Relaxed structures: LaNiCuSi2

The outermost plane of Cu on both faces of a (100) film of LaNiCuSi2 was replaced by Zn, Ag or Au. The film has 20 atoms in its cell. They relaxed, at the in-plane lattice that an earlier step gave it.

A (100) film of LaNiCuSi2, about 8 Å thick (on the ordered crystal's own axes), relaxed in PBEsol:
20
Lattice="4.0843 0 0 0 9.6468 0 0 0 19.1269" pbc="T T F"
Si 0 1.249 6.498
Ni 0 3.662 6.541
Si 2.042 4.842 6.519
La 0 7.202 6.49
Cu 2.042 0.075 6.721
La 2.042 2.456 8.495
Si 0 4.848 8.504
Ni 2.042 5.958 8.588
Si 2.042 8.265 8.57
Cu 0 9.608 8.583
Cu 2.042 0.039 10.544
Ni 0 3.689 10.539
Si 0 1.382 10.556
Si 2.042 4.799 10.623
La 0 7.191 10.632
Cu 0 9.572 12.406
La 2.042 2.445 12.637
Si 0 4.805 12.608
Ni 2.042 5.985 12.586
Si 2.042 8.398 12.628

A (100) film of LaNiCuSi2, about 8 Å thick (on the ordered crystal's own axes), relaxed in r2SCAN:
20
Lattice="4.0843 0 0 0 9.6468 0 0 0 19.1269" pbc="T T F"
Si 0 1.225 6.439
La 0 7.214 6.424
Ni 0 3.659 6.507
Si 2.042 4.839 6.499
Cu 2.042 0.072 6.681
La 2.042 2.444 8.494
Si 0 4.844 8.477
Si 2.042 8.27 8.544
Ni 2.042 5.949 8.581
Cu 0 9.613 8.568
Ni 0 3.698 10.546
Cu 2.042 0.034 10.559
Si 0 1.377 10.583
Si 2.042 4.803 10.65
La 0 7.203 10.633
Cu 0 9.574 12.446
Si 0 4.808 12.628
Ni 2.042 5.988 12.62
La 2.042 2.433 12.703
Si 2.042 8.421 12.688

A (100) film of LaNiCuSi2, about 8 Å thick (on the ordered crystal's own axes), with Zn for the outermost Cu, relaxed in PBEsol:
20
Lattice="4.0843 0 0 0 9.6468 0 0 0 19.1471" pbc="T T F"
Zn 2.042 0.049 6.434
Si 0 1.317 6.538
Ni 0 3.674 6.538
Si 2.042 4.802 6.543
La 0 7.152 6.463
Si 0 4.831 8.512
Si 2.042 8.267 8.514
La 2.042 2.43 8.552
Ni 2.042 5.949 8.59
Cu 0 9.626 8.65
Cu 2.042 0.021 10.497
Si 0 1.38 10.633
Ni 0 3.698 10.557
Si 2.042 4.816 10.635
La 0 7.216 10.595
Si 0 4.845 12.604
Ni 2.042 5.973 12.609
Si 2.042 8.329 12.609
La 2.042 2.494 12.684
Zn 0 9.598 12.713

A (100) film of LaNiCuSi2, about 8 Å thick (on the ordered crystal's own axes), with Zn for the outermost Cu, relaxed in r2SCAN:
20
Lattice="4.0843 0 0 0 9.6468 0 0 0 19.1471" pbc="T T F"
Zn 2.042 0.063 6.394
La 0 7.165 6.407
Si 0 1.307 6.488
Ni 0 3.674 6.504
Si 2.042 4.803 6.525
La 2.042 2.421 8.545
Si 0 4.829 8.484
Si 2.042 8.27 8.491
Ni 2.042 5.94 8.587
Cu 0 9.627 8.643
Cu 2.042 0.019 10.504
Ni 0 3.707 10.56
La 0 7.226 10.602
Si 0 1.377 10.656
Si 2.042 4.818 10.663
Si 0 4.844 12.622
Ni 2.042 5.973 12.643
La 2.042 2.482 12.74
Si 2.042 8.339 12.659
Zn 0 9.584 12.753

A (100) film of LaNiCuSi2, about 8 Å thick (on the ordered crystal's own axes), with Ag for the outermost Cu, relaxed in PBEsol:
20
Lattice="4.0843 0 0 0 9.6468 0 0 0 19.1471" pbc="T T F"
Ag 2.042 0.053 6.446
Si 0 1.442 6.453
Si 2.042 4.815 6.506
La 0 7.11 6.49
Ni 0 3.73 6.568
La 2.042 2.432 8.542
Si 0 4.838 8.556
Ni 2.042 5.967 8.579
Si 2.042 8.277 8.573
Cu 0 9.625 8.565
Cu 2.042 0.022 10.582
Si 0 1.37 10.574
Ni 0 3.68 10.568
Si 2.042 4.809 10.591
La 0 7.215 10.605
Si 0 4.832 12.641
Ni 2.042 5.917 12.579
La 2.042 2.537 12.657
Si 2.042 8.205 12.694
Ag 0 9.594 12.701

A (100) film of LaNiCuSi2, about 8 Å thick (on the ordered crystal's own axes), with Ag for the outermost Cu, relaxed in r2SCAN:
20
Lattice="4.0843 0 0 0 9.6468 0 0 0 19.1471" pbc="T T F"
Ag 2.042 0.061 6.371
Si 0 1.45 6.385
La 0 7.109 6.433
Ni 0 3.732 6.548
Si 2.042 4.808 6.481
La 2.042 2.412 8.539
Si 0 4.835 8.545
Si 2.042 8.283 8.542
Ni 2.042 5.961 8.569
Cu 0 9.625 8.555
Cu 2.042 0.022 10.592
Si 0 1.364 10.605
Ni 0 3.686 10.578
Si 2.042 4.812 10.602
La 0 7.235 10.608
Ni 2.042 5.915 12.599
La 2.042 2.537 12.714
Si 0 4.838 12.666
Si 2.042 8.197 12.762
Ag 0 9.586 12.777

A (100) film of LaNiCuSi2, about 8 Å thick (on the ordered crystal's own axes), with Au for the outermost Cu, relaxed in PBEsol:
20
Lattice="4.0843 0 0 0 9.6468 0 0 0 19.1471" pbc="T T F"
Si 0 1.377 6.429
Au 2.042 0.046 6.534
Ni 0 3.698 6.541
Si 2.042 4.82 6.517
La 0 7.147 6.477
La 2.042 2.456 8.534
Si 0 4.836 8.531
Ni 2.042 5.952 8.584
Si 2.042 8.25 8.588
Cu 0 9.612 8.607
Cu 2.042 0.034 10.54
Si 0 1.396 10.559
Ni 0 3.695 10.563
Si 2.042 4.81 10.616
La 0 7.191 10.613
Si 0 4.827 12.63
Ni 2.042 5.949 12.606
Au 0 9.601 12.613
La 2.042 2.5 12.67
Si 2.042 8.27 12.719

A (100) film of LaNiCuSi2, about 8 Å thick (on the ordered crystal's own axes), with Au for the outermost Cu, relaxed in r2SCAN:
20
Lattice="4.0843 0 0 0 9.6468 0 0 0 19.1471" pbc="T T F"
Si 0 1.376 6.357
La 0 7.147 6.414
Au 2.042 0.052 6.481
Ni 0 3.694 6.513
Si 2.042 4.812 6.496
La 2.042 2.442 8.537
Si 0 4.832 8.512
Ni 2.042 5.947 8.577
Si 2.042 8.257 8.555
Cu 0 9.612 8.602
Cu 2.042 0.035 10.545
Si 0 1.39 10.592
Ni 0 3.7 10.571
Si 2.042 4.815 10.635
La 0 7.205 10.61
Ni 2.042 5.953 12.634
La 2.042 2.5 12.733
Si 0 4.834 12.651
Au 0 9.594 12.667
Si 2.042 8.271 12.79
